Relaxed point defects in Y3Zn7Ga4 (C2/m)

Each is one defect in a periodic cell, named by the atoms that it adds and removes. Nearby atoms may have rearranged, and its site needn't be the most stable one. Unless it was free, the lattice is the bulk crystal's, which may come from another functional.

One interstitial Ar atom (ArGa20Y15Zn35), relaxed in r2SCAN with the lattice free:
71
Lattice="-5.9138 -0.005 7.9433 7.9179 -10.4407 -0.2072 19.8437 -20.8909 15.0442" pbc="T T T"
Ga 4.862 -6.247 0.997
Zn 6.235 -8.173 2.1
Ga 0.869 -2.136 2.23
Y 3.112 -4.233 2.418
Zn 5.759 -10.507 2.915
Zn 8.188 -10.451 3.206
Zn 4.909 -6.271 3.813
Zn 10.12 -12.568 4.273
Zn 2.126 -6.263 4.512
Ga 4.311 -10.497 4.809
Y 6.665 -8.406 5.147
Zn 11.566 -14.687 5.261
Y -1.28 -2.105 5.348
Zn 3.585 -8.199 5.581
Ga 1.089 -4.145 5.644
Ga 12.922 -16.724 6.437
Ar 8.483 -10.701 6.476
Zn 5.205 -10.433 7.118
Zn -0.424 -4.155 7.635
Y 9.954 -12.726 7.689
Zn 12.293 -14.667 7.763
Y 1.979 -6.26 7.799
Zn 4.299 -8.305 7.982
Ga 14.703 -19.029 8.056
Zn -3.507 -2.135 8.219
Ga 6.889 -12.537 8.776
Ga 10.799 -14.681 9.794
Zn 8.224 -10.688 9.798
Zn 8.211 -14.671 9.927
Ga 2.81 -8.322 9.883
Y 13.096 -16.81 10.001
Y 5.163 -10.414 10.188
Zn 15.582 -18.815 10.336
Zn 9.734 -16.716 10.884
Zn 9.744 -12.604 10.889
Zn 6.943 -12.615 11.543
Zn 12.081 -14.666 11.997
Ga 11.68 -18.987 12.064
Zn 14.137 -18.818 12.207
Y 16.672 -20.852 12.738
Ga 18.906 -23.078 12.96
Y 8.739 -14.673 12.951
Zn 13.528 -16.53 13.099
Ga 11.007 -16.741 13.157
Zn 5.616 -10.691 13.192
Ga 6.977 -12.606 14.367
Ga 14.977 -18.861 14.517
Zn 25.388 -29.178 14.72
Zn 17.421 -23.083 14.906
Y 19.834 -25.112 15.125
Y 19.804 -20.946 15.108
Zn 9.494 -16.771 15.131
Zn 22.213 -27.14 15.323
Y 11.925 -18.718 15.405
Zn 14.174 -21.017 15.479
Ga 16.697 -20.916 15.894
Ga 8.825 -14.68 16.432
Ga 20.713 -27.151 17.29
Zn 18.196 -23.281 17.329
Ga 12.745 -21 17.44
Y 23.028 -29.367 17.513
Zn 10.278 -16.499 17.549
Y 15.132 -22.934 17.77
Zn 19.7 -25.102 18.448
Zn 12.108 -18.858 18.609
Zn 16.847 -25.134 19.064
Zn 13.727 -20.914 19.807
Y 18.598 -27.26 20.409
Ga 20.946 -29.201 20.745
Zn 15.492 -23.227 20.873
Ga 16.957 -25.098 21.924
